Relaxed surfaces of Hf2TaN4 (Fd-3m)

Miller indices refer to the conventional cell with roughly a = 9.0 Å. A slab's termination, or an adsorbate's site, needn't be the most stable one. Unless it was free, the lattice is the bulk crystal's, which may come from another functional.

A (100) slab with N added as an adsorbate (16 Hf, 33 N and 8 Ta atoms), relaxed in RPBE with the first 29 atoms held:
57
Lattice="9.0283 0 0 0 9.0283 0 0 0 24.0283" pbc="T T F"
Ta 5.643 3.386 6.445
N 6.801 2.227 7.39
N 2.19 2.276 7.389
N 0.067 4.495 7.389
N 4.484 4.544 7.39
N 6.752 6.839 7.389
N 4.534 8.961 7.389
N 8.783 0.245 7.524
Hf 0.064 2.284 7.504
Hf 2.193 4.488 7.504
N 2.502 6.526 7.524
Hf 4.541 6.835 7.504
Hf 6.745 8.965 7.504
Ta 3.39 1.133 8.434
Ta 7.896 5.638 8.434
Hf 2.252 6.776 9.548
Hf 0.005 9.024 9.548
N 6.783 0.038 9.62
N 8.99 2.246 9.62
N 2.295 4.526 9.62
N 4.503 6.733 9.62
N 4.548 2.291 9.662
Hf 6.745 2.283 9.693
Hf 4.54 4.488 9.693
N 6.737 4.48 9.662
N 0.026 6.797 9.656
N 2.231 9.002 9.656
Ta 1.129 3.386 10.764
Ta 5.643 7.9 10.764
N 4.58 4.449 11.837
N 2.228 6.8 11.843
N 4.495 0.015 11.914
N 2.261 2.24 11.94
N 6.745 2.283 11.858
N 9.014 4.533 11.914
Hf 0.028 6.796 11.889
N 6.788 6.767 11.94
N 0.036 8.992 11.86
Hf 2.232 9.001 11.889
Hf 4.51 2.264 11.978
Hf 6.765 4.518 11.978
Ta 3.414 5.614 13.01
Ta 7.9 1.128 13.079
N 4.276 2.083 14.005
N 6.946 4.752 14.005
Hf 4.585 0.033 14.052
N 2.333 0.089 14.092
Hf 2.218 2.221 14.071
N 0.021 2.299 14.134
Hf 8.996 4.444 14.052
N 8.939 6.695 14.092
Hf 6.807 6.81 14.071
N 6.729 9.007 14.134
N 2.163 4.68 14.188
N 4.349 6.865 14.188
Ta 1.833 7.195 14.855
N 1.617 7.411 16.559

A (100) slab with N added as an adsorbate (16 Hf, 33 N and 8 Ta atoms), relaxed in RPBE with the first 29 atoms held:
57
Lattice="9.0283 0 0 0 9.0283 0 0 0 24.0283" pbc="T T F"
Ta 5.643 3.386 6.445
N 6.801 2.227 7.39
N 2.19 2.276 7.389
N 0.067 4.495 7.389
N 4.484 4.544 7.39
N 6.752 6.839 7.389
N 4.534 8.961 7.389
N 8.783 0.245 7.524
Hf 0.064 2.284 7.504
Hf 2.193 4.488 7.504
N 2.502 6.526 7.524
Hf 4.541 6.835 7.504
Hf 6.745 8.965 7.504
Ta 3.39 1.133 8.434
Ta 7.896 5.638 8.434
Hf 2.252 6.776 9.548
Hf 0.005 9.024 9.548
N 6.783 0.038 9.62
N 8.99 2.246 9.62
N 2.295 4.526 9.62
N 4.503 6.733 9.62
N 4.548 2.291 9.662
Hf 6.745 2.283 9.693
Hf 4.54 4.488 9.693
N 6.737 4.48 9.662
N 0.026 6.797 9.656
N 2.231 9.002 9.656
Ta 1.129 3.386 10.764
Ta 5.643 7.9 10.764
N 6.746 2.282 11.835
N 4.539 4.489 11.835
N 4.501 0.02 11.915
N 2.277 2.244 11.915
N 9.008 4.527 11.915
Hf 0.01 6.781 11.895
N 2.209 6.819 11.9
N 6.784 6.751 11.915
N 0.048 8.98 11.9
Hf 2.247 9.018 11.894
Hf 4.53 2.273 11.967
Hf 6.755 4.498 11.967
Ta 7.898 1.13 13.078
Ta 3.387 5.641 13.078
N 4.358 2.101 13.981
N 6.927 4.67 13.981
Hf 4.598 0.038 14.054
N 2.433 0.176 14.084
N 0.056 2.252 14.143
Hf 2.295 2.341 14.054
Hf 8.99 4.43 14.054
N 2.201 4.519 14.143
N 8.852 6.595 14.084
Hf 6.687 6.733 14.054
N 4.509 6.827 14.143
N 6.776 8.972 14.143
Ta 1.129 7.9 14.953
N 1.129 7.9 16.684

A (100) slab (16 Hf, 32 N and 8 Ta atoms), relaxed in RPBE with the first 29 atoms held:
56
Lattice="9.0283 0 0 0 9.0283 0 0 0 24.0283" pbc="T T F"
Ta 5.643 3.386 6.445
N 6.801 2.227 7.39
N 2.19 2.276 7.389
N 0.067 4.495 7.389
N 4.484 4.544 7.39
N 6.752 6.839 7.389
N 4.534 8.961 7.389
N 8.783 0.245 7.524
Hf 0.064 2.284 7.504
Hf 2.193 4.488 7.504
N 2.502 6.526 7.524
Hf 4.541 6.835 7.504
Hf 6.745 8.965 7.504
Ta 3.39 1.133 8.434
Ta 7.896 5.638 8.434
Hf 2.252 6.776 9.548
Hf 0.005 9.024 9.548
N 6.783 0.038 9.62
N 8.99 2.246 9.62
N 2.295 4.526 9.62
N 4.503 6.733 9.62
N 4.548 2.291 9.662
Hf 6.745 2.283 9.693
Hf 4.54 4.488 9.693
N 6.737 4.48 9.662
N 0.026 6.797 9.656
N 2.231 9.002 9.656
Ta 1.129 3.386 10.764
Ta 5.643 7.9 10.764
N 2.318 6.71 11.699
N 6.74 2.288 11.85
N 4.568 4.46 11.833
N 4.49 0.004 11.922
N 2.254 2.23 11.924
N 9.024 4.538 11.922
Hf 0.098 6.805 11.941
N 6.799 6.775 11.924
Hf 2.224 8.93 11.941
N 0.019 9.01 11.861
Hf 4.502 2.29 11.954
Hf 6.738 4.526 11.954
Ta 7.898 1.13 13.072
Ta 3.348 5.681 13.184
Hf 4.622 0.048 14.042
N 4.287 2.08 13.988
Hf 8.98 4.406 14.042
N 6.948 4.741 13.988
N 0.024 2.287 14.142
Hf 2.243 2.316 14.051
Hf 6.712 6.786 14.051
N 6.741 9.004 14.142
N 2.323 0.1 14.207
N 8.928 6.705 14.207
N 2.178 4.513 14.279
N 4.515 6.85 14.279
Ta 1.677 7.351 14.632

A (100) slab (16 Hf, 32 N and 8 Ta atoms), relaxed in r2SCAN:
56
Lattice="8.93 0 0 0 8.93 0 0 0 23.93" pbc="T T F"
Ta 5.581 3.349 7.996
N 2.182 2.276 8.62
N 0.051 4.422 8.62
N 6.654 6.748 8.62
N 4.508 8.879 8.62
N 6.843 2.087 8.66
Hf 0.091 2.209 8.718
Hf 2.141 4.488 8.718
N 4.319 4.61 8.66
Hf 4.442 6.789 8.718
Hf 6.721 8.839 8.718
N 8.753 0.177 8.8
N 2.41 6.52 8.8
Ta 3.352 1.12 9.634
Ta 7.81 5.578 9.634
N 6.709 0.026 10.826
N 8.904 2.221 10.826
Hf 6.663 2.267 10.821
Hf 4.5 4.43 10.821
N 2.259 4.476 10.826
Hf 2.209 6.721 10.797
N 4.454 6.671 10.826
Hf 0.024 8.906 10.797
N 4.478 2.245 10.87
N 6.685 4.452 10.87
N 0.024 6.722 10.911
N 2.208 8.906 10.911
Ta 1.116 3.349 11.965
Ta 5.581 7.814 11.965
N 6.673 2.257 13.019
N 4.489 4.441 13.019
N 4.439 0.011 13.104
N 2.244 2.206 13.104
Hf 4.489 2.256 13.133
Hf 6.674 4.441 13.133
N 8.919 4.491 13.104
Hf 0.035 6.732 13.109
N 2.22 6.71 13.06
N 6.724 6.686 13.104
N 0.013 8.917 13.06
Hf 2.198 8.895 13.109
Ta 7.817 1.113 14.296
Ta 3.345 5.585 14.296
N 4.288 2.055 15.13
N 6.875 4.642 15.13
Hf 4.556 0.023 15.212
Hf 2.256 2.324 15.212
Hf 8.907 4.374 15.212
Hf 6.606 6.674 15.212
N 2.378 0.145 15.27
N 0.043 2.283 15.31
N 2.189 4.414 15.31
N 8.784 6.552 15.27
N 4.516 6.741 15.31
N 6.647 8.887 15.31
Ta 1.116 7.814 15.934

A (100) slab with H added as an adsorbate (1 H, 16 Hf, 32 N and 8 Ta atoms), relaxed in r2SCAN with the first 29 atoms held:
57
Lattice="8.93 0 0 0 8.93 0 0 0 23.93" pbc="T T F"
Ta 5.581 3.349 6.746
N 6.843 2.087 7.41
N 2.182 2.276 7.37
N 0.051 4.422 7.37
N 4.319 4.61 7.41
N 6.654 6.748 7.37
N 4.508 8.879 7.37
Hf 0.091 2.209 7.468
Hf 2.141 4.488 7.468
Hf 4.442 6.789 7.468
Hf 6.721 8.839 7.468
N 8.753 0.177 7.55
N 2.41 6.52 7.55
Ta 3.352 1.12 8.384
Ta 7.81 5.578 8.384
Hf 2.209 6.721 9.547
Hf 0.024 8.906 9.547
N 6.709 0.026 9.576
N 4.478 2.245 9.62
N 8.904 2.221 9.576
Hf 6.663 2.267 9.571
Hf 4.5 4.43 9.571
N 2.259 4.476 9.576
N 6.685 4.452 9.62
N 4.454 6.671 9.576
N 0.024 6.722 9.661
N 2.208 8.906 9.661
Ta 1.116 3.349 10.715
Ta 5.581 7.814 10.715
N 6.623 2.307 11.733
N 4.494 4.436 11.774
Hf 0.042 6.721 11.833
N 2.214 6.716 11.831
Hf 2.21 8.888 11.833
N 4.454 0.009 11.877
N 2.231 2.203 11.868
Hf 4.483 2.247 11.866
Hf 6.683 4.447 11.865
N 8.921 4.475 11.877
N 6.727 6.699 11.868
N 0.042 8.888 12.055
Ta 3.361 5.569 13.007
Ta 7.703 1.227 13.11
N 4.291 2.017 13.896
N 6.913 4.639 13.896
Hf 2.284 2.332 13.967
Hf 0.012 4.427 13.977
Hf 6.598 6.646 13.966
Hf 4.503 8.918 13.978
N 2.302 0.071 14.088
N 2.196 4.432 14.05
N 8.859 6.628 14.088
N 4.498 6.734 14.051
N 0.068 2.213 14.193
N 6.716 8.862 14.193
Ta 0.442 8.488 14.401
H 0.463 8.466 16.202

A (100) slab (16 Hf, 32 N and 8 Ta atoms), relaxed in r2SCAN with the first 29 atoms held:
56
Lattice="8.93 0 0 0 8.93 0 0 0 23.93" pbc="T T F"
Ta 5.581 3.349 6.746
N 6.843 2.087 7.41
N 2.182 2.276 7.37
N 0.051 4.422 7.37
N 4.319 4.61 7.41
N 6.654 6.748 7.37
N 4.508 8.879 7.37
Hf 0.091 2.209 7.468
Hf 2.141 4.488 7.468
Hf 4.442 6.789 7.468
Hf 6.721 8.839 7.468
N 8.753 0.177 7.55
N 2.41 6.52 7.55
Ta 3.352 1.12 8.384
Ta 7.81 5.578 8.384
Hf 2.209 6.721 9.547
Hf 0.024 8.906 9.547
N 6.709 0.026 9.576
N 4.478 2.245 9.62
N 8.904 2.221 9.576
Hf 6.663 2.267 9.571
Hf 4.5 4.43 9.571
N 2.259 4.476 9.576
N 6.685 4.452 9.62
N 4.454 6.671 9.576
N 0.024 6.722 9.661
N 2.208 8.906 9.661
Ta 1.116 3.349 10.715
Ta 5.581 7.814 10.715
N 6.595 2.335 11.718
N 4.485 4.445 11.783
Hf 0.049 6.679 11.823
N 2.229 6.701 11.824
Hf 2.251 8.881 11.823
N 4.456 0.016 11.873
N 2.229 2.196 11.88
Hf 4.459 2.26 11.857
Hf 6.67 4.47 11.857
N 8.914 4.474 11.873
N 6.734 6.701 11.88
N 8.921 0.009 12.091
Ta 3.36 5.569 13.02
Ta 7.645 1.285 13.058
N 4.301 2.013 13.911
N 6.917 4.629 13.911
Hf 2.293 2.332 13.971
Hf 0.01 4.401 13.965
Hf 6.598 6.637 13.971
Hf 4.529 8.92 13.965
N 2.307 0.047 14.098
N 2.194 4.426 14.071
N 8.883 6.623 14.098
N 4.504 6.736 14.071
N 0.073 2.177 14.163
Ta 0.43 8.5 14.163
N 6.753 8.857 14.163

A (100) slab with N added as an adsorbate (16 Hf, 33 N and 8 Ta atoms), relaxed in r2SCAN with the first 29 atoms held:
57
Lattice="8.93 0 0 0 8.93 0 0 0 23.93" pbc="T T F"
Ta 5.581 3.349 6.746
N 6.843 2.087 7.41
N 2.182 2.276 7.37
N 0.051 4.422 7.37
N 4.319 4.61 7.41
N 6.654 6.748 7.37
N 4.508 8.879 7.37
Hf 0.091 2.209 7.468
Hf 2.141 4.488 7.468
Hf 4.442 6.789 7.468
Hf 6.721 8.839 7.468
N 8.753 0.177 7.55
N 2.41 6.52 7.55
Ta 3.352 1.12 8.384
Ta 7.81 5.578 8.384
Hf 2.209 6.721 9.547
Hf 0.024 8.906 9.547
N 6.709 0.026 9.576
N 4.478 2.245 9.62
N 8.904 2.221 9.576
Hf 6.663 2.267 9.571
Hf 4.5 4.43 9.571
N 2.259 4.476 9.576
N 6.685 4.452 9.62
N 4.454 6.671 9.576
N 0.024 6.722 9.661
N 2.208 8.906 9.661
Ta 1.116 3.349 10.715
Ta 5.581 7.814 10.715
N 4.532 4.398 11.744
N 6.675 2.255 11.777
N 2.201 6.729 11.823
N 0.039 8.891 11.827
N 4.446 0.013 11.863
N 2.238 2.218 11.887
Hf 4.482 2.243 11.885
Hf 6.687 4.448 11.885
N 8.917 4.484 11.863
Hf 0.017 6.718 11.851
N 6.712 6.692 11.887
Hf 2.212 8.913 11.851
Ta 3.394 5.536 12.929
Ta 7.811 1.119 13.01
N 4.248 2.073 13.896
N 6.857 4.682 13.896
N 2.327 0.095 14.022
Hf 4.539 0.05 13.984
Hf 2.212 2.232 13.998
N 0.034 2.276 14.044
Hf 8.88 4.391 13.984
N 8.835 6.603 14.022
Hf 6.698 6.718 13.998
N 6.654 8.896 14.044
N 2.147 4.609 14.09
N 4.321 6.783 14.09
Ta 1.821 7.109 14.761
N 1.636 7.294 16.448

A (100) slab (16 Hf, 32 N and 8 Ta atoms), relaxed in r2SCAN with the first 29 atoms held:
56
Lattice="8.93 0 0 0 8.93 0 0 0 23.93" pbc="T T F"
Ta 5.581 3.349 6.746
N 6.843 2.087 7.41
N 2.182 2.276 7.37
N 0.051 4.422 7.37
N 4.319 4.61 7.41
N 6.654 6.748 7.37
N 4.508 8.879 7.37
Hf 0.091 2.209 7.468
Hf 2.141 4.488 7.468
Hf 4.442 6.789 7.468
Hf 6.721 8.839 7.468
N 8.753 0.177 7.55
N 2.41 6.52 7.55
Ta 3.352 1.12 8.384
Ta 7.81 5.578 8.384
Hf 2.209 6.721 9.547
Hf 0.024 8.906 9.547
N 6.709 0.026 9.576
N 4.478 2.245 9.62
N 8.904 2.221 9.576
Hf 6.663 2.267 9.571
Hf 4.5 4.43 9.571
N 2.259 4.476 9.576
N 6.685 4.452 9.62
N 4.454 6.671 9.576
N 0.024 6.722 9.661
N 2.208 8.906 9.661
Ta 1.116 3.349 10.715
Ta 5.581 7.814 10.715
N 4.514 4.416 11.744
N 2.284 6.646 11.68
N 6.661 2.269 11.765
N 0.023 8.907 11.817
N 4.441 0.006 11.868
N 2.227 2.206 11.876
Hf 4.461 2.28 11.87
Hf 6.65 4.469 11.87
N 8.924 4.489 11.868
Hf 0.083 6.726 11.897
N 6.724 6.703 11.876
Hf 2.204 8.847 11.897
Ta 7.806 1.124 12.987
Ta 3.318 5.612 13.124
N 4.254 2.068 13.885
N 6.862 4.676 13.885
Hf 4.581 0.059 13.968
N 0.031 2.257 14.044
Hf 2.229 2.294 13.986
Hf 8.871 4.349 13.968
Hf 6.636 6.701 13.986
N 6.673 8.899 14.044
N 2.327 0.099 14.11
N 8.831 6.603 14.11
N 2.15 4.455 14.192
N 4.475 6.78 14.192
Ta 1.653 7.277 14.556

A (100) slab with N added as an adsorbate (16 Hf, 33 N and 8 Ta atoms), relaxed in r2SCAN with the first 29 atoms held:
57
Lattice="8.93 0 0 0 8.93 0 0 0 23.93" pbc="T T F"
Ta 5.581 3.349 6.746
N 6.843 2.087 7.41
N 2.182 2.276 7.37
N 0.051 4.422 7.37
N 4.319 4.61 7.41
N 6.654 6.748 7.37
N 4.508 8.879 7.37
Hf 0.091 2.209 7.468
Hf 2.141 4.488 7.468
Hf 4.442 6.789 7.468
Hf 6.721 8.839 7.468
N 8.753 0.177 7.55
N 2.41 6.52 7.55
Ta 3.352 1.12 8.384
Ta 7.81 5.578 8.384
Hf 2.209 6.721 9.547
Hf 0.024 8.906 9.547
N 6.709 0.026 9.576
N 4.478 2.245 9.62
N 8.904 2.221 9.576
Hf 6.663 2.267 9.571
Hf 4.5 4.43 9.571
N 2.259 4.476 9.576
N 6.685 4.452 9.62
N 4.454 6.671 9.576
N 0.024 6.722 9.661
N 2.208 8.906 9.661
Ta 1.116 3.349 10.715
Ta 5.581 7.814 10.715
N 6.623 2.324 11.847
N 4.484 4.467 11.761
Hf 6.645 4.51 11.821
Hf 0.063 6.648 11.813
N 2.224 6.704 11.797
Hf 2.297 8.904 11.827
N 4.473 0.004 11.882
N 2.234 2.229 11.86
Hf 4.412 2.251 11.853
N 8.919 4.468 11.883
N 6.716 6.703 11.88
N 0.107 8.814 11.869
Ta 3.358 5.588 13.015
Ta 6.887 2.125 13.75
Ta 8.853 0.087 13.761
N 2.099 0.125 13.897
N 4.511 2.163 13.9
N 6.883 4.421 13.931
N 8.762 6.733 13.943
N 2.207 4.436 14.042
Hf 0.059 4.475 13.974
Hf 6.646 6.737 13.968
Hf 2.247 2.258 14.092
N 4.491 6.737 14.083
Hf 4.421 8.895 14.078
N 6.698 0.011 14.183
N 0.006 2.228 14.2
N 4.062 1.768 15.179

A (100) slab (16 Hf, 32 N and 8 Ta atoms), relaxed in r2SCAN with the first 29 atoms held:
56
Lattice="8.93 0 0 0 8.93 0 0 0 23.93" pbc="T T F"
Ta 5.581 3.349 6.746
N 6.843 2.087 7.41
N 2.182 2.276 7.37
N 0.051 4.422 7.37
N 4.319 4.61 7.41
N 6.654 6.748 7.37
N 4.508 8.879 7.37
Hf 0.091 2.209 7.468
Hf 2.141 4.488 7.468
Hf 4.442 6.789 7.468
Hf 6.721 8.839 7.468
N 8.753 0.177 7.55
N 2.41 6.52 7.55
Ta 3.352 1.12 8.384
Ta 7.81 5.578 8.384
Hf 2.209 6.721 9.547
Hf 0.024 8.906 9.547
N 6.709 0.026 9.576
N 4.478 2.245 9.62
N 8.904 2.221 9.576
Hf 6.663 2.267 9.571
Hf 4.5 4.43 9.571
N 2.259 4.476 9.576
N 6.685 4.452 9.62
N 4.454 6.671 9.576
N 0.024 6.722 9.661
N 2.208 8.906 9.661
Ta 1.116 3.349 10.715
Ta 5.581 7.814 10.715
Hf 4.429 2.289 11.803
N 6.615 2.316 11.84
N 4.47 4.46 11.777
Hf 6.642 4.5 11.8
Hf 0.055 6.645 11.839
N 2.22 6.709 11.812
Hf 2.284 8.875 11.838
N 4.472 0.017 11.884
N 2.228 2.214 11.879
N 8.915 4.459 11.884
N 6.718 6.702 11.878
N 0.107 8.823 11.9
Ta 3.345 5.583 13.034
Ta 6.788 2.143 13.749
Ta 8.81 0.121 13.782
N 4.505 2.082 13.949
N 6.849 4.427 13.948
N 2.196 0.177 13.951
Hf 2.262 2.278 13.971
Hf 0.033 4.415 13.972
Hf 6.651 6.669 13.971
N 8.754 6.734 13.951
Hf 4.516 8.897 13.971
N 2.195 4.442 14.077
N 4.486 6.735 14.08
N 0.008 2.231 14.178
N 6.699 8.925 14.176

A (100) slab with H added as an adsorbate (1 H, 16 Hf, 32 N and 8 Ta atoms), relaxed in r2SCAN with the first 29 atoms held:
57
Lattice="8.93 0 0 0 8.93 0 0 0 23.93" pbc="T T F"
Ta 5.581 3.349 6.746
N 6.843 2.087 7.41
N 2.182 2.276 7.37
N 0.051 4.422 7.37
N 4.319 4.61 7.41
N 6.654 6.748 7.37
N 4.508 8.879 7.37
Hf 0.091 2.209 7.468
Hf 2.141 4.488 7.468
Hf 4.442 6.789 7.468
Hf 6.721 8.839 7.468
N 8.753 0.177 7.55
N 2.41 6.52 7.55
Ta 3.352 1.12 8.384
Ta 7.81 5.578 8.384
Hf 2.209 6.721 9.547
Hf 0.024 8.906 9.547
N 6.709 0.026 9.576
N 4.478 2.245 9.62
N 8.904 2.221 9.576
Hf 6.663 2.267 9.571
Hf 4.5 4.43 9.571
N 2.259 4.476 9.576
N 6.685 4.452 9.62
N 4.454 6.671 9.576
N 0.024 6.722 9.661
N 2.208 8.906 9.661
Ta 1.116 3.349 10.715
Ta 5.581 7.814 10.715
Hf 4.447 2.275 11.736
Hf 6.655 4.483 11.736
N 4.459 4.471 11.801
N 2.224 6.705 11.841
N 4.471 0.007 11.878
N 2.235 2.228 11.893
N 6.597 2.333 11.856
N 8.923 4.459 11.878
Hf 0.028 6.709 11.864
N 6.702 6.695 11.894
N 0.151 8.779 11.939
Hf 2.221 8.902 11.864
Ta 3.343 5.587 13.035
Ta 6.628 2.303 13.791
Hf 0.079 4.459 13.939
Hf 4.471 8.85 13.939
N 2.361 0.235 13.958
Ta 8.731 0.199 13.978
N 4.569 2.114 13.999
Hf 2.403 2.309 13.967
N 6.815 4.36 13.998
Hf 6.621 6.528 13.967
N 8.695 6.568 13.958
N 2.191 4.431 14.103
N 4.498 6.738 14.103
N 6.757 0.078 14.151
N 8.851 2.173 14.152
H 0.265 8.664 15.64

A (100) slab with H added as an adsorbate (1 H, 16 Hf, 32 N and 8 Ta atoms), relaxed in r2SCAN with the first 29 atoms held:
57
Lattice="8.93 0 0 0 8.93 0 0 0 23.93" pbc="T T F"
Ta 5.581 3.349 6.746
N 6.843 2.087 7.41
N 2.182 2.276 7.37
N 0.051 4.422 7.37
N 4.319 4.61 7.41
N 6.654 6.748 7.37
N 4.508 8.879 7.37
Hf 0.091 2.209 7.468
Hf 2.141 4.488 7.468
Hf 4.442 6.789 7.468
Hf 6.721 8.839 7.468
N 8.753 0.177 7.55
N 2.41 6.52 7.55
Ta 3.352 1.12 8.384
Ta 7.81 5.578 8.384
Hf 2.209 6.721 9.547
Hf 0.024 8.906 9.547
N 6.709 0.026 9.576
N 4.478 2.245 9.62
N 8.904 2.221 9.576
Hf 6.663 2.267 9.571
Hf 4.5 4.43 9.571
N 2.259 4.476 9.576
N 6.685 4.452 9.62
N 4.454 6.671 9.576
N 0.024 6.722 9.661
N 2.208 8.906 9.661
Ta 1.116 3.349 10.715
Ta 5.581 7.814 10.715
Hf 4.426 2.267 11.807
N 6.605 2.34 11.835
N 4.461 4.449 11.755
Hf 6.613 4.574 11.844
N 2.205 6.705 11.799
N 6.704 6.691 11.795
Hf 8.913 6.665 11.842
N 4.47 0.018 11.893
N 2.233 2.213 11.879
N 8.908 4.464 11.878
N 0.106 8.821 11.906
Hf 2.282 8.852 11.857
Ta 3.347 5.588 13.006
Ta 6.805 2.136 13.738
Ta 8.803 0.112 13.795
N 2.194 0.175 13.948
N 4.507 2.072 13.928
N 6.862 4.398 13.942
N 8.734 6.746 13.93
Hf 2.264 2.27 13.979
Hf 0.058 4.416 13.972
N 4.513 6.733 14.01
Hf 4.558 8.876 13.979
N 2.201 4.44 14.057
N 6.712 0.005 14.205
N 0.015 2.232 14.173
Hf 6.668 6.603 14.333
H 6.777 6.471 16.193

A (100) slab with S added as an adsorbate (16 Hf, 32 N, 1 S and 8 Ta atoms), relaxed in r2SCAN with the first 29 atoms held:
57
Lattice="8.93 0 0 0 8.93 0 0 0 23.93" pbc="T T F"
Ta 5.581 3.349 6.746
N 6.843 2.087 7.41
N 2.182 2.276 7.37
N 0.051 4.422 7.37
N 4.319 4.61 7.41
N 6.654 6.748 7.37
N 4.508 8.879 7.37
Hf 0.091 2.209 7.468
Hf 2.141 4.488 7.468
Hf 4.442 6.789 7.468
Hf 6.721 8.839 7.468
N 8.753 0.177 7.55
N 2.41 6.52 7.55
Ta 3.352 1.12 8.384
Ta 7.81 5.578 8.384
Hf 2.209 6.721 9.547
Hf 0.024 8.906 9.547
N 6.709 0.026 9.576
N 4.478 2.245 9.62
N 8.904 2.221 9.576
Hf 6.663 2.267 9.571
Hf 4.5 4.43 9.571
N 2.259 4.476 9.576
N 6.685 4.452 9.62
N 4.454 6.671 9.576
N 0.024 6.722 9.661
N 2.208 8.906 9.661
Ta 1.116 3.349 10.715
Ta 5.581 7.814 10.715
N 4.551 4.379 11.741
Hf 2.206 0.003 11.809
N 6.682 2.248 11.794
Hf 8.927 6.724 11.809
N 0.031 8.899 11.835
N 4.434 0.007 11.871
N 2.245 2.219 11.888
Hf 4.489 2.229 11.87
Hf 6.701 4.441 11.87
N 8.923 4.496 11.871
N 2.201 6.729 11.919
N 6.711 6.685 11.888
Ta 3.433 5.497 12.926
Ta 7.81 1.12 13.021
N 4.227 2.048 13.912
N 6.882 4.703 13.912
N 2.276 0.038 14.041
Hf 4.544 0.044 13.971
Hf 2.209 2.269 13.974
Hf 8.886 4.386 13.971
Hf 6.661 6.721 13.974
N 8.892 6.654 14.041
N 0.037 2.282 14.064
N 2.16 4.596 14.085
N 4.334 6.77 14.085
N 6.648 8.893 14.064
Ta 1.791 7.139 14.661
S 1.726 7.204 16.835

A (100) slab (24 Hf, 48 N and 12 Ta atoms), relaxed in r2SCAN:
84
Lattice="8.93 0 0 0 8.93 0 0 0 28.395" pbc="T T F"
Ta 6.125 3.91 8.14
N 8.9 4.377 8.474
N 4.346 4.551 8.536
N 6.592 6.695 8.484
N 6.766 2.135 8.556
N 2.188 2.256 8.617
N 4.47 8.902 8.618
Hf 0.096 2.168 8.703
Hf 2.148 4.453 8.694
Hf 4.385 6.81 8.715
Hf 6.662 8.867 8.712
N 8.691 0.161 8.778
N 2.374 6.477 8.783
Ta 7.776 5.562 9.564
Ta 3.317 1.1 9.677
Hf 4.545 4.438 10.747
N 6.677 0.026 10.814
N 8.898 2.225 10.805
Hf 6.672 2.336 10.769
N 2.243 4.451 10.798
Hf 2.166 6.679 10.798
N 4.441 6.671 10.813
Hf 8.91 8.886 10.788
N 4.473 2.251 10.86
N 0.03 6.748 10.924
N 2.175 8.882 10.887
N 6.767 4.541 11.053
Ta 1.104 3.344 11.974
Ta 5.57 7.802 11.996
Hf 4.462 2.204 13.03
N 6.647 2.262 13.001
N 4.452 4.423 12.994
N 4.416 0.014 13.108
N 2.246 2.181 13.101
Hf 6.612 4.475 13.106
N 8.904 4.495 13.119
N 2.176 6.717 13.056
Hf 8.858 6.705 13.074
N 0.016 8.902 13.052
Hf 2.224 8.893 13.076
N 6.694 6.693 13.191
Ta 7.821 1.146 14.157
Ta 3.309 5.55 14.161
N 4.421 2.224 15.239
N 2.237 0.035 15.26
N 6.708 0.018 15.296
N 0.038 2.248 15.318
Hf 2.254 2.206 15.321
N 2.204 4.413 15.323
Hf 8.929 4.447 15.288
N 6.745 4.47 15.329
N 8.91 6.638 15.294
N 4.443 6.671 15.296
Hf 4.509 8.879 15.385
Hf 6.663 6.726 15.487
Ta 5.559 3.35 16.421
Ta 1.095 7.818 16.41
N 0.122 4.332 17.427
N 4.362 0.092 17.548
N 2.179 2.274 17.5
Hf 4.497 6.775 17.51
Hf 6.609 8.887 17.512
N 8.889 0.005 17.592
N 6.702 2.234 17.564
Hf 8.925 2.203 17.577
Hf 2.246 4.458 17.579
N 4.444 4.495 17.595
N 2.215 6.683 17.559
N 6.799 6.584 17.803
Ta 3.279 1.172 18.769
Ta 8.044 5.336 18.806
N 8.674 2.061 19.614
Hf 6.637 2.262 19.649
N 2.391 4.71 19.616
Hf 2.189 6.747 19.647
Hf 0.069 0.048 19.68
Hf 4.404 4.384 19.682
N 6.706 0.069 19.808
N 4.477 2.304 19.813
N 4.382 6.677 19.806
Ta 6.263 7.12 19.816
N 2.148 8.905 19.816
N 6.616 4.515 19.872
N 8.865 6.765 19.87

A (100) slab (12 Hf, 24 N and 6 Ta atoms), relaxed in r2SCAN with the first 14 atoms held:
42
Lattice="6.3145 0 0 0 6.3145 0 0 0 27.305" pbc="T T F"
Ta 4.736 3.157 11.965
N 0.037 0 13.055
N 3.12 0 13.055
Hf 1.579 1.579 13.081
N 0.037 3.157 13.108
N 3.12 3.157 13.108
Hf 1.579 4.736 13.081
Ta 4.736 0 14.197
N 1.579 1.616 15.287
N 4.736 1.616 15.34
Hf 0 3.157 15.314
Hf 3.157 3.157 15.314
N 1.579 4.699 15.287
N 4.736 4.699 15.34
N 0.006 3.005 8.544
N 3.151 3.005 8.544
Ta 1.579 0.987 8.599
N 3.244 6.218 8.555
N 6.228 6.218 8.555
Hf 4.736 1.606 8.696
Hf 4.736 4.693 8.749
Ta 1.579 3.402 9.673
N 1.579 1.629 10.696
Hf 3.159 0.006 10.846
Hf 6.313 0.006 10.846
N 4.736 1.56 10.77
N 4.736 4.748 10.841
N 1.579 4.889 10.987
Ta 1.579 6.311 16.44
N 3.191 3.155 17.475
N 6.281 3.155 17.475
N 3.187 6.312 17.553
N 6.285 6.312 17.553
Hf 4.736 1.609 17.664
Hf 4.736 4.699 17.667
Ta 1.579 3.155 18.728
N 4.736 1.353 19.624
N 4.736 4.958 19.626
N 1.579 1.522 19.74
N 1.579 4.788 19.739
Hf 0.013 6.313 19.703
Hf 3.145 6.313 19.703
